Relaxed structures from a DFT study of Ag substituting for Ru at the Σ3 (112)[1-10] symmetric tilt grain boundary in CsCl-type RuAl

They can include metastable forms and reference structures, such as a clean host or a free molecule. Learned potentials proposed many of the starting structures, and made any amorphous part.

A periodic cell (AgAl64Ru63), relaxed in r2SCAN:
128
Lattice="11.9321 0 0 0 11.9321 0 0 0 11.9321" pbc="T T T"
Ru 2.942 0.001 0.002
Ru 5.965 0 0.001
Ru 8.987 0 -0.001
Ag 11.931 0 0
Ru 11.931 2.942 0.001
Ru 2.988 2.99 0
Ru 5.965 2.983 0.001
Ru 8.941 2.99 0
Ru 2.981 5.966 0.001
Ru 5.965 5.966 0.001
Ru 8.949 5.966 0
Ru 11.931 5.966 0.001
Ru 2.988 8.942 0.001
Ru 8.941 8.943 0.001
Ru 5.965 8.95 0.001
Ru 11.931 8.99 0
Al 4.47 1.488 1.488
Al 7.46 1.488 1.488
Al 1.486 4.471 1.488
Al 4.476 4.477 1.49
Al 7.453 4.478 1.49
Al 10.443 4.471 1.488
Al 1.486 7.462 1.488
Al 4.477 7.455 1.49
Al 7.453 7.455 1.49
Al 10.443 7.462 1.488
Al 4.47 10.445 1.488
Al 7.46 10.445 1.488
Al 1.554 1.555 1.556
Al 10.374 1.555 1.555
Al 1.553 10.378 1.556
Al 10.376 10.377 1.555
Ru 11.929 0.001 2.944
Ru 2.988 0 2.989
Ru 5.965 0 2.983
Ru 8.942 0 2.989
Ru 3.003 3.005 3.005
Ru 5.965 2.982 2.983
Ru 8.926 3.005 3.005
Ru 11.931 2.989 2.99
Ru 2.981 5.966 2.983
Ru 5.965 5.966 2.982
Ru 8.949 5.966 2.983
Ru 11.93 5.966 2.983
Ru 3.003 8.927 3.005
Ru 8.926 8.928 3.005
Ru 11.931 8.943 2.99
Ru 5.965 8.951 2.983
Al 1.486 1.487 4.471
Al 4.476 1.489 4.478
Al 7.454 1.489 4.479
Al 10.443 1.488 4.472
Al 1.488 4.478 4.479
Al 4.482 4.483 4.484
Al 7.448 4.483 4.484
Al 10.442 4.477 4.479
Al 4.481 7.45 4.484
Al 1.488 7.455 4.478
Al 7.448 7.45 4.483
Al 10.441 7.456 4.479
Al 1.486 10.445 4.471
Al 4.476 10.443 4.478
Al 7.454 10.443 4.478
Al 10.443 10.445 4.472
Ru 2.981 0 5.966
Ru 5.965 0 5.966
Ru 8.948 0 5.967
Ru 11.931 0 5.966
Ru 2.981 2.982 5.966
Ru 5.965 2.981 5.966
Ru 8.949 2.982 5.967
Ru 11.931 2.982 5.966
Ru 2.979 5.966 5.967
Ru 5.965 5.966 5.966
Ru 8.95 5.966 5.966
Ru 11.931 5.966 5.966
Ru 2.981 8.95 5.966
Ru 5.965 8.952 5.966
Ru 8.948 8.95 5.967
Ru 11.931 8.95 5.967
Al 4.481 4.483 7.45
Al 7.448 4.483 7.449
Al 4.482 7.45 7.449
Al 7.448 7.45 7.45
Al 1.486 1.488 7.462
Al 4.476 1.489 7.455
Al 7.453 1.489 7.455
Al 10.443 1.487 7.462
Al 1.488 4.477 7.455
Al 10.441 4.478 7.455
Al 1.488 7.455 7.455
Al 10.441 7.455 7.455
Al 1.487 10.445 7.462
Al 4.476 10.444 7.455
Al 7.453 10.444 7.455
Al 10.443 10.445 7.462
Ru 2.988 0 8.944
Ru 5.964 0 8.95
Ru 8.941 0 8.944
Ru 3.003 3.005 8.928
Ru 8.926 3.005 8.928
Ru 11.93 2.99 8.943
Ru 2.98 5.966 8.95
Ru 11.931 5.966 8.95
Ru 3.003 8.927 8.928
Ru 8.926 8.928 8.928
Ru 11.931 8.943 8.944
Ru 0 0 8.989
Ru 5.964 2.982 8.95
Ru 5.965 5.966 8.951
Ru 8.948 5.966 8.95
Ru 5.964 8.951 8.95
Al 4.469 1.488 10.445
Al 7.46 1.488 10.445
Al 1.554 1.555 10.378
Al 10.376 1.555 10.377
Al 1.486 4.471 10.445
Al 4.476 4.478 10.443
Al 7.453 4.478 10.443
Al 10.443 4.471 10.445
Al 1.486 7.462 10.445
Al 4.476 7.455 10.443
Al 7.453 7.455 10.443
Al 10.443 7.462 10.445
Al 1.555 10.377 10.378
Al 4.469 10.445 10.445
Al 7.46 10.444 10.445
Al 10.375 10.378 10.377

A periodic cell (AgAl88Ru87), relaxed in r2SCAN with the first 24 atoms held:
176
Lattice="8.4373 5.1668 0 -8.4373 5.1668 0 0 0 27.0687" pbc="T T T"
Al 1.055 0.953 0
Ru -3.164 3.517 0
Ru 1.055 3.517 0
Ru 5.273 3.517 0
Al -3.164 6.119 0
Al 1.055 6.119 0
Al 5.273 6.119 0
Ru 1.055 8.684 0
Ru -5.273 5.135 1.256
Ru -1.054 5.135 1.256
Ru 3.164 5.135 1.256
Ru 7.382 5.135 1.256
Al -1.054 2.572 1.362
Al 3.164 2.572 1.362
Al -1.055 7.739 1.362
Al 3.164 7.739 1.362
Al -1.054 2.572 25.707
Al 3.164 2.572 25.707
Al -1.055 7.739 25.707
Al 3.164 7.739 25.707
Ru -5.273 5.135 25.813
Ru -1.054 5.135 25.813
Ru 3.164 5.135 25.813
Ru 7.382 5.135 25.813
Ru 1.053 1.685 2.455
Al -3.165 4.274 2.515
Al 1.053 4.273 2.515
Al 5.272 4.273 2.517
Ru 5.271 6.85 2.452
Ru -3.165 6.851 2.454
Ru 1.053 6.851 2.454
Al 1.053 9.44 2.514
Al -1.059 0.884 3.742
Ru -5.276 3.462 3.732
Ru -1.055 3.462 3.733
Ru 3.162 3.461 3.735
Al -5.276 6.051 3.743
Al -1.057 6.051 3.743
Al 3.163 6.051 3.742
Ru -1.055 8.628 3.735
Al -3.166 2.578 4.902
Al 1.053 2.584 4.919
Ru -7.386 5.175 4.925
Ru -3.165 5.175 4.928
Ru 1.056 5.175 4.925
Ru 5.272 5.171 4.93
Al -3.165 7.752 4.918
Al 1.054 7.751 4.919
Ru -1.057 1.756 6.162
Al -5.281 4.343 6.16
Al -1.049 4.343 6.162
Al 3.164 4.34 6.167
Ru -5.274 6.925 6.164
Ru -1.056 6.925 6.163
Ru 3.163 6.922 6.163
Al -1.057 9.507 6.168
Ru -3.164 3.449 7.327
Al 1.052 0.869 7.356
Ru 1.055 3.454 7.363
Ru 5.273 3.453 7.363
Al -3.164 6.036 7.364
Al 1.055 6.036 7.357
Al 5.273 6.032 7.363
Ru 1.054 8.621 7.362
Al -1.074 2.634 8.602
Al 3.164 2.625 8.609
Ru -5.28 5.203 8.592
Ru -1.05 5.203 8.594
Ru 3.165 5.201 8.599
Ru 7.381 5.201 8.599
Al -1.054 7.791 8.609
Al 3.184 7.801 8.603
Al -3.164 4.293 9.699
Ru 1.019 1.769 9.777
Al 1.054 4.344 9.79
Al 5.273 4.318 9.787
Ru -3.164 6.9 9.816
Ru 1.09 6.937 9.777
Ru 5.273 6.91 9.796
Al 1.056 9.51 9.79
Al -1.056 0.932 11.017
Al -5.365 6.139 10.954
Al -0.962 6.138 10.954
Al 3.166 6.099 11.017
Ru -5.259 3.539 11.095
Ru -1.069 3.539 11.095
Ru 3.156 3.519 11.073
Ru -1.047 8.687 11.073
Al -3.164 2.557 12.187
Al 1.042 2.636 12.169
Ag -3.164 5.251 12.186
Al 1.066 7.803 12.17
Al -3.164 7.874 12.181
Ru -7.381 5.239 12.287
Ru 1.053 5.239 12.288
Ru 5.273 5.227 12.277
Ru -1.058 1.664 13.539
Al 3.161 4.226 13.535
Ru -5.253 6.81 13.512
Ru -1.078 6.81 13.512
Ru 3.164 6.831 13.538
Al -1.052 9.392 13.535
Al -5.299 4.212 13.601
Al -1.031 4.212 13.6
Ru -7.396 5.167 14.814
Ru 1.065 5.167 14.813
Ru 5.272 5.177 14.8
Al -3.164 2.581 14.919
Al 1.077 2.555 14.889
Ru -3.165 5.169 14.871
Al -3.164 7.731 14.899
Al 1.033 7.721 14.889
Ru -5.299 3.446 16.015
Ru -1.029 3.446 16.015
Ru 3.168 3.465 15.991
Al -5.277 6.034 16.046
Al -1.053 6.034 16.046
Ru -1.058 8.632 15.99
Al -1.06 0.873 16.054
Al 3.168 6.04 16.053
Ru 1.059 1.688 17.276
Al -3.163 4.267 17.266
Al 1.062 4.266 17.293
Al 5.275 4.265 17.283
Ru -3.165 6.856 17.28
Ru 1.048 6.855 17.276
Ru 5.272 6.856 17.285
Al 1.049 9.434 17.293
Al -1.053 2.574 18.466
Al 3.165 2.577 18.457
Ru -5.273 5.153 18.474
Ru -1.055 5.153 18.473
Ru 3.166 5.153 18.468
Ru 7.381 5.153 18.469
Al -1.058 7.744 18.457
Al 3.159 7.741 18.466
Al 1.053 0.828 19.709
Ru -3.166 3.415 19.701
Ru 1.054 3.411 19.709
Ru 5.272 3.411 19.704
Al -3.164 5.996 19.708
Al 1.056 5.994 19.709
Al 5.273 5.994 19.713
Ru 1.052 8.578 19.709
Ru -1.056 1.721 20.905
Al -5.275 4.306 20.904
Al -1.057 4.306 20.903
Al 3.163 4.308 20.901
Ru -5.274 6.889 20.902
Ru -1.055 6.889 20.902
Ru 3.164 6.888 20.905
Al -1.058 9.474 20.901
Al -3.165 2.558 22.148
Ru -7.385 5.148 22.141
Ru -3.166 5.149 22.14
Ru 1.053 5.148 22.141
Ru 5.271 5.147 22.143
Al 1.054 2.557 22.152
Al -3.164 7.724 22.151
Al 1.055 7.723 22.152
Al -1.057 0.865 23.327
Ru -5.273 3.444 23.334
Ru -1.057 3.443 23.333
Ru 3.164 3.444 23.332
Al -5.276 6.033 23.325
Al -1.057 6.033 23.325
Al 3.161 6.033 23.326
Ru -1.056 8.61 23.332
Ru 1.053 1.672 24.615
Al -3.165 4.262 24.554
Al 1.054 4.26 24.553
Al 5.273 4.261 24.555
Ru -3.166 6.84 24.614
Ru 1.053 6.839 24.615
Ru 5.271 6.841 24.615
Al 1.053 9.427 24.553

A periodic cell (AgAl88Ru87), relaxed in r2SCAN with the first 24 atoms held:
176
Lattice="8.4373 5.1668 0 -8.4373 5.1668 0 0 0 27.0687" pbc="T T T"
Al 1.055 0.953 0
Ru -3.164 3.517 0
Ru 1.055 3.517 0
Ru 5.273 3.517 0
Al -3.164 6.119 0
Al 1.055 6.119 0
Al 5.273 6.119 0
Ru 1.055 8.684 0
Ru -5.273 5.135 1.256
Ru -1.054 5.135 1.256
Ru 3.164 5.135 1.256
Ru 7.382 5.135 1.256
Al -1.054 2.572 1.362
Al 3.164 2.572 1.362
Al -1.055 7.739 1.362
Al 3.164 7.739 1.362
Al -1.054 2.572 25.707
Al 3.164 2.572 25.707
Al -1.055 7.739 25.707
Al 3.164 7.739 25.707
Ru -5.273 5.135 25.813
Ru -1.054 5.135 25.813
Ru 3.164 5.135 25.813
Ru 7.382 5.135 25.813
Ru 1.053 1.678 2.454
Al -3.166 4.267 2.514
Al 1.054 4.267 2.514
Al 5.272 4.266 2.515
Ru -3.165 6.845 2.454
Ru 1.053 6.846 2.454
Ru 5.272 6.845 2.454
Al 1.053 9.434 2.515
Al -1.057 0.875 3.743
Ru -5.275 3.453 3.735
Ru -1.057 3.452 3.732
Ru 3.162 3.453 3.735
Al -5.276 6.042 3.742
Al -1.057 6.042 3.743
Al 3.163 6.042 3.742
Ru -1.056 8.62 3.736
Al -3.164 2.569 4.916
Al 1.051 2.57 4.916
Ru -7.384 5.161 4.927
Ru -3.166 5.161 4.924
Ru 1.055 5.161 4.924
Ru 5.273 5.161 4.927
Al -3.166 7.736 4.917
Al 1.054 7.736 4.917
Ru -1.056 1.734 6.166
Al -5.275 4.323 6.165
Al -1.055 4.317 6.154
Al 3.164 4.323 6.165
Ru -5.277 6.905 6.162
Ru -1.056 6.904 6.164
Ru 3.165 6.905 6.162
Al -1.056 9.489 6.168
Al 1.052 0.847 7.362
Ru -3.163 3.432 7.358
Ru 1.054 3.432 7.358
Ru 5.273 3.433 7.36
Al -3.169 6.016 7.353
Al 1.058 6.016 7.353
Al 5.274 6.013 7.361
Ru 1.054 8.601 7.36
Al -1.054 2.594 8.607
Al 3.16 2.6 8.606
Ru -5.273 5.176 8.593
Ru -1.055 5.17 8.572
Ru 3.163 5.176 8.593
Ru 7.382 5.169 8.605
Al -1.054 7.763 8.608
Al 3.169 7.767 8.606
Ru 1.051 1.716 9.791
Al -3.153 4.299 9.776
Al 1.044 4.299 9.776
Al 5.269 4.294 9.785
Ru -3.168 6.885 9.782
Ru 1.06 6.885 9.781
Ru 5.278 6.882 9.791
Al 1.06 9.461 9.785
Al -1.053 0.895 11.022
Al -1.053 6.045 10.952
Al -5.277 6.076 11.011
Al 3.17 6.077 11.011
Ru -5.245 3.502 11.057
Ru -1.054 3.493 11.075
Ru 3.137 3.502 11.057
Ru -1.054 8.635 11.097
Al -3.236 7.781 12.124
Al 1.127 7.78 12.123
Al -3.161 2.589 12.174
Al 1.052 2.589 12.174
Ru -7.376 5.19 12.266
Ru -3.16 5.2 12.267
Ru 1.052 5.199 12.267
Ru 5.267 5.19 12.266
Ru -1.056 1.675 13.534
Al -5.266 4.238 13.533
Al -1.056 4.176 13.534
Al 3.158 4.238 13.534
Ru -5.272 6.841 13.534
Ag -1.055 6.849 13.533
Ru 3.159 6.841 13.534
Al -1.056 9.5 13.533
Ru -7.377 5.194 14.8
Ru -3.162 5.203 14.8
Ru 1.05 5.204 14.798
Ru 5.266 5.194 14.8
Al -3.161 2.593 14.892
Al 1.052 2.593 14.892
Al -3.235 7.785 14.943
Al 1.127 7.785 14.943
Al -1.055 0.898 16.047
Ru -5.245 3.505 16.009
Ru -1.054 3.496 15.992
Ru 3.137 3.505 16.009
Ru -1.053 8.638 15.97
Al -1.055 6.047 16.115
Al -5.278 6.079 16.057
Al 3.169 6.079 16.057
Ru 1.05 1.719 17.275
Al -3.152 4.302 17.291
Al 1.045 4.302 17.29
Al 5.27 4.297 17.282
Ru -3.169 6.888 17.285
Ru 1.058 6.888 17.285
Ru 5.277 6.886 17.275
Al 1.061 9.464 17.282
Al -1.056 2.596 18.46
Al 3.158 2.603 18.462
Ru -5.272 5.179 18.474
Ru -1.054 5.173 18.495
Ru 3.164 5.178 18.474
Ru 7.383 5.172 18.463
Al -1.056 7.766 18.459
Al 3.167 7.77 18.462
Al 1.053 0.848 19.706
Ru -3.165 3.433 19.709
Ru 1.052 3.433 19.709
Ru 5.272 3.435 19.707
Al -3.168 6.018 19.715
Al 1.059 6.018 19.715
Al 5.276 6.015 19.706
Ru 1.052 8.602 19.707
Ru -1.055 1.735 20.903
Al -5.277 4.324 20.903
Al -1.057 4.319 20.915
Al 3.162 4.324 20.903
Ru -5.276 6.907 20.906
Ru -1.055 6.906 20.904
Ru 3.166 6.907 20.906
Al -1.057 9.49 20.9
Ru -7.385 5.161 22.142
Ru -3.168 5.161 22.144
Ru 1.054 5.161 22.144
Ru 5.271 5.161 22.141
Al -3.162 2.57 22.152
Al 1.052 2.57 22.152
Al -3.165 7.737 22.151
Al 1.055 7.737 22.151
Al -1.058 0.875 23.325
Ru -5.274 3.453 23.334
Ru -1.056 3.451 23.337
Ru 3.163 3.453 23.334
Al -5.277 6.042 23.327
Al -1.058 6.042 23.325
Al 3.162 6.042 23.327
Ru -1.055 8.619 23.333
Ru 1.053 1.678 24.616
Al -3.165 4.266 24.555
Al 1.055 4.266 24.554
Al 5.273 4.266 24.553
Ru -3.166 6.845 24.615
Ru 1.053 6.845 24.616
Ru 5.271 6.844 24.615
Al 1.054 9.433 24.554

A periodic cell (AgAl88Ru87), relaxed in r2SCAN with the first 24 atoms held:
176
Lattice="8.4373 5.1668 0 -8.4373 5.1668 0 0 0 27.0687" pbc="T T T"
Al 1.055 0.953 0
Ru -3.164 3.517 0
Ru 1.055 3.517 0
Ru 5.273 3.517 0
Al -3.164 6.119 0
Al 1.055 6.119 0
Al 5.273 6.119 0
Ru 1.055 8.684 0
Ru -5.273 5.135 1.256
Ru -1.054 5.135 1.256
Ru 3.164 5.135 1.256
Ru 7.382 5.135 1.256
Al -1.054 2.572 1.362
Al 3.164 2.572 1.362
Al -1.055 7.739 1.362
Al 3.164 7.739 1.362
Al -1.054 2.572 25.707
Al 3.164 2.572 25.707
Al -1.055 7.739 25.707
Al 3.164 7.739 25.707
Ru -5.273 5.135 25.813
Ru -1.054 5.135 25.813
Ru 3.164 5.135 25.813
Ru 7.382 5.135 25.813
Ru 1.052 1.676 2.455
Al -3.163 4.264 2.515
Al 1.051 4.264 2.514
Al 5.271 4.265 2.517
Ru -3.169 6.845 2.454
Ru 1.056 6.845 2.454
Ru 5.272 6.843 2.455
Al 1.054 9.432 2.517
Al -1.057 0.871 3.747
Ru -5.272 3.45 3.735
Ru -1.056 3.442 3.739
Ru 3.159 3.45 3.735
Al -5.277 6.038 3.744
Al -1.057 6.029 3.721
Al 3.164 6.039 3.744
Ru -1.056 8.615 3.737
Al -3.162 2.564 4.921
Al 1.05 2.563 4.922
Ru -7.384 5.157 4.93
Ru -3.165 5.155 4.926
Ru 1.054 5.155 4.925
Ru 5.272 5.157 4.93
Al -3.173 7.735 4.916
Al 1.061 7.735 4.917
Ru -1.056 6.886 6.121
Ru -1.056 1.721 6.173
Al -5.272 4.316 6.165
Al -1.055 4.305 6.167
Al 3.161 4.317 6.165
Ru -5.277 6.898 6.167
Ru 3.166 6.897 6.167
Al -1.055 9.479 6.177
Al 1.054 0.838 7.372
Ru -3.164 3.425 7.362
Ru 1.055 3.425 7.363
Ru 5.264 3.431 7.361
Al -3.147 6.018 7.356
Al 1.037 6.018 7.355
Al 5.273 6.005 7.372
Ru 1.063 8.598 7.362
Al -1.054 7.715 8.493
Al -1.054 2.58 8.611
Al 3.165 2.6 8.614
Ru 7.382 5.138 8.641
Ru -5.236 5.186 8.588
Ru -1.055 5.159 8.597
Ru 3.127 5.185 8.588
Al 3.164 7.767 8.614
Al 5.181 4.322 9.742
Al 1.148 9.488 9.743
Ru 1.057 1.712 9.798
Al -3.155 4.289 9.787
Al 1.047 4.29 9.788
Ru -3.137 6.901 9.812
Ru 1.028 6.902 9.812
Ru 5.271 6.878 9.798
Al -1.054 0.973 11.027
Al -1.053 5.96 11.024
Al -5.276 6.052 11.021
Al 3.168 6.052 11.021
Ru -5.26 3.477 11.078
Ru -1.054 3.475 11.083
Ru 3.153 3.478 11.077
Ag -1.054 8.628 11.066
Al -3.16 2.567 12.182
Al 1.05 2.568 12.181
Ru 5.299 5.148 12.25
Ru -7.408 5.15 12.249
Al -3.263 7.703 12.229
Al 1.153 7.705 12.227
Ru -3.164 5.177 12.276
Ru 1.055 5.177 12.276
Ru -1.056 1.672 13.545
Al -5.284 4.216 13.536
Al 3.172 4.217 13.536
Al -1.055 4.256 13.547
Ru -5.321 6.806 13.55
Ru 3.208 6.805 13.55
Ru -1.056 6.885 13.511
Al -1.056 9.451 13.648
Ru -7.375 5.225 14.825
Ru -3.176 5.228 14.797
Ru 1.062 5.229 14.799
Ru 5.261 5.225 14.826
Al -3.152 2.625 14.902
Al 1.044 2.626 14.902
Al -3.169 7.791 14.909
Al 1.061 7.792 14.909
Ru -5.266 3.505 15.996
Ru -1.054 3.512 15.996
Ru 3.158 3.505 15.996
Al -1.056 6.082 16.032
Ru -1.054 8.657 16.027
Al -1.056 0.915 16.059
Al -5.275 6.086 16.071
Al 3.163 6.086 16.071
Ru 1.05 1.736 17.282
Al -3.162 4.312 17.284
Al 1.056 4.312 17.284
Al 5.27 4.312 17.285
Ru -3.161 6.897 17.279
Ru 1.05 6.897 17.279
Ru 5.276 6.903 17.282
Al 1.061 9.479 17.285
Al -1.056 2.616 18.464
Al 3.164 2.612 18.461
Ru -5.271 5.187 18.476
Ru -1.054 5.192 18.466
Ru 3.164 5.187 18.476
Ru 7.383 5.188 18.472
Al -1.056 7.777 18.476
Al 3.162 7.778 18.461
Al 1.055 0.859 19.711
Ru -3.166 3.444 19.708
Ru 1.054 3.444 19.707
Ru 5.27 3.444 19.708
Al -3.162 6.026 19.712
Al 1.054 6.025 19.712
Al 5.274 6.025 19.711
Ru 1.055 8.61 19.708
Ru -1.055 1.747 20.905
Al -5.275 4.331 20.906
Al -1.057 4.332 20.901
Al 3.162 4.331 20.906
Ru -5.273 6.913 20.905
Ru -1.054 6.912 20.91
Ru 3.164 6.913 20.905
Al -1.057 9.497 20.904
Ru -7.385 5.167 22.142
Ru -3.165 5.167 22.143
Ru 1.052 5.167 22.143
Ru 5.271 5.167 22.142
Al -3.164 2.576 22.152
Al 1.055 2.576 22.151
Al -3.164 7.742 22.151
Al 1.055 7.743 22.152
Al -1.057 0.879 23.326
Ru -5.274 3.457 23.335
Ru -1.055 3.456 23.333
Ru 3.164 3.456 23.335
Al -5.276 6.046 23.326
Al -1.058 6.045 23.329
Al 3.162 6.046 23.326
Ru -1.055 8.623 23.334
Ru 1.053 1.68 24.616
Al -3.164 4.269 24.554
Al 1.054 4.269 24.554
Al 5.273 4.269 24.554
Ru -3.166 6.847 24.616
Ru 1.053 6.847 24.616
Ru 5.272 6.847 24.616
Al 1.054 9.436 24.554

A slab (AgAl88Ru87, net moment 6.5 μB), relaxed in r2SCAN with the first 24 atoms held:
176
Lattice="8.4373 5.1668 0 -8.4373 5.1668 0 0 0 38.54" pbc="T T F"
Al -1.054 2.571 17.3
Al 3.165 2.571 17.3
Al -1.054 7.738 17.3
Al 3.165 7.738 17.3
Ru -5.272 5.135 17.399
Ru -1.054 5.135 17.399
Ru 3.165 5.136 17.399
Ru 7.383 5.135 17.399
Al 1.055 0.956 18.665
Ru -3.163 3.521 18.657
Ru 1.055 3.522 18.657
Ru 5.274 3.521 18.657
Al -3.163 6.123 18.665
Al 1.055 6.123 18.665
Al 5.274 6.123 18.665
Ru 1.055 8.688 18.657
Ru -5.272 5.139 19.915
Ru -1.054 5.139 19.915
Ru 3.165 5.139 19.915
Ru 7.383 5.139 19.915
Al -1.054 2.576 20.02
Al 3.165 2.576 20.02
Al -1.054 7.743 20.02
Al 3.165 7.743 20.02
Al -3.165 2.477 6.499
Al 1.054 2.477 6.499
Ru -7.38 5.082 6.529
Ru -3.161 5.082 6.529
Ru 1.058 5.082 6.529
Ru 5.276 5.082 6.529
Al -3.165 7.644 6.499
Al 1.054 7.644 6.499
Ru -5.274 3.548 7.521
Ru -1.055 3.548 7.521
Ru 3.163 3.548 7.521
Ru -1.055 8.715 7.521
Al -1.052 0.948 7.648
Al -5.271 6.115 7.648
Al -1.052 6.115 7.648
Al 3.166 6.115 7.648
Ru 1.057 1.722 8.864
Al -3.163 4.295 8.901
Al 1.056 4.295 8.901
Al 5.274 4.295 8.901
Ru -3.162 6.889 8.864
Ru 1.056 6.888 8.864
Ru 5.275 6.889 8.864
Al 1.056 9.461 8.901
Al -1.053 2.615 10.022
Al 3.166 2.615 10.022
Al -1.053 7.782 10.022
Al 3.166 7.782 10.022
Ru -5.272 5.185 10.065
Ru -1.054 5.185 10.065
Ru 3.165 5.185 10.065
Ru 7.384 5.185 10.065
Al 1.056 0.852 11.297
Ru -3.163 3.433 11.286
Ru 1.055 3.433 11.286
Ru 5.274 3.433 11.286
Al -3.163 6.019 11.297
Al 1.056 6.019 11.297
Al 5.275 6.019 11.297
Ru 1.055 8.599 11.286
Ru -1.053 1.73 12.478
Al -5.273 4.315 12.492
Al -1.054 4.315 12.492
Al 3.164 4.315 12.493
Ru -5.272 6.896 12.478
Ru -1.053 6.896 12.478
Ru 3.165 6.896 12.478
Al -1.054 9.482 12.493
Al -3.163 2.566 13.734
Al 1.056 2.566 13.734
Ru -7.383 5.157 13.729
Ru -3.164 5.157 13.729
Ru 1.055 5.157 13.729
Ru 5.273 5.157 13.729
Al -3.163 7.733 13.734
Al 1.056 7.733 13.734
Al -1.056 0.875 14.909
Ru -5.273 3.45 14.921
Ru -1.054 3.45 14.921
Ru 3.165 3.45 14.921
Al -5.275 6.041 14.909
Al -1.056 6.042 14.908
Al 3.163 6.041 14.909
Ru -1.054 8.617 14.921
Al -3.164 4.267 16.141
Al 1.055 4.267 16.141
Al 5.273 4.267 16.141
Al 1.055 9.434 16.141
Ru 1.054 1.681 16.205
Ru -3.165 6.847 16.205
Ru 1.054 6.847 16.205
Ru 5.272 6.847 16.205
Ru 1.054 1.689 21.118
Ru -3.164 6.856 21.12
Ru 1.053 6.856 21.119
Ru 5.272 6.855 21.119
Al -3.164 4.276 21.178
Al 1.054 4.277 21.177
Al 5.273 4.275 21.176
Al 1.054 9.442 21.175
Al -1.056 0.877 22.402
Ru -5.274 3.458 22.395
Ru -1.055 3.455 22.395
Ru 3.164 3.458 22.395
Al -5.275 6.044 22.399
Al -1.056 6.043 22.402
Al 3.162 6.044 22.4
Ru -1.055 8.624 22.398
Al -3.163 2.582 23.59
Al 1.054 2.583 23.591
Ru -7.384 5.171 23.592
Ru -3.166 5.172 23.597
Ru 1.056 5.173 23.596
Ru 5.273 5.17 23.592
Al -3.164 7.75 23.592
Al 1.055 7.75 23.592
Ru -1.054 1.734 24.826
Al -5.278 4.318 24.822
Al -1.055 4.316 24.817
Al 3.168 4.319 24.822
Ru -5.273 6.902 24.823
Ru -1.054 6.905 24.828
Ru 3.165 6.902 24.823
Al -1.055 9.49 24.832
Al 1.052 0.859 26.028
Ru -3.167 3.444 26.046
Ru 1.059 3.445 26.045
Ru 5.278 3.446 26.049
Al -3.167 6.032 26.037
Al 1.06 6.033 26.037
Al 5.277 6.025 26.028
Ru 1.051 8.612 26.049
Al -1.053 2.593 27.245
Al 3.172 2.583 27.25
Ru -5.276 5.162 27.249
Ru -1.053 5.172 27.235
Ru 3.17 5.162 27.25
Al 3.159 7.749 27.249
Ru 7.383 5.172 27.274
Al -1.054 7.76 27.266
Ru 1.051 1.737 28.457
Al -3.157 4.34 28.497
Al 1.051 4.34 28.498
Al 5.274 4.329 28.516
Ru -3.153 6.91 28.482
Ru 1.046 6.91 28.483
Ru 5.279 6.903 28.457
Al 1.057 9.497 28.516
Al -5.272 6.032 29.628
Al -1.053 6.004 29.622
Al 3.164 6.033 29.63
Al -1.053 0.889 29.684
Ru -5.254 3.452 29.66
Ru -1.054 3.473 29.655
Ru 3.147 3.451 29.661
Ru -1.053 8.616 29.735
Al -3.142 2.655 30.886
Al 1.036 2.655 30.885
Al -3.212 7.848 30.871
Al 1.107 7.846 30.872
Ru -3.197 5.245 31.001
Ru 1.088 5.244 31.002
Ru -7.343 5.265 30.989
Ru 5.234 5.266 30.989
Al -5.276 4.188 32.043
Al 3.167 4.189 32.042
Al -1.055 4.266 32
Ru -5.266 6.799 32.011
Ru 3.163 6.8 32.013
Al -1.054 9.617 31.989
Ru -1.053 1.759 32.059
Ag -1.053 6.879 32.185
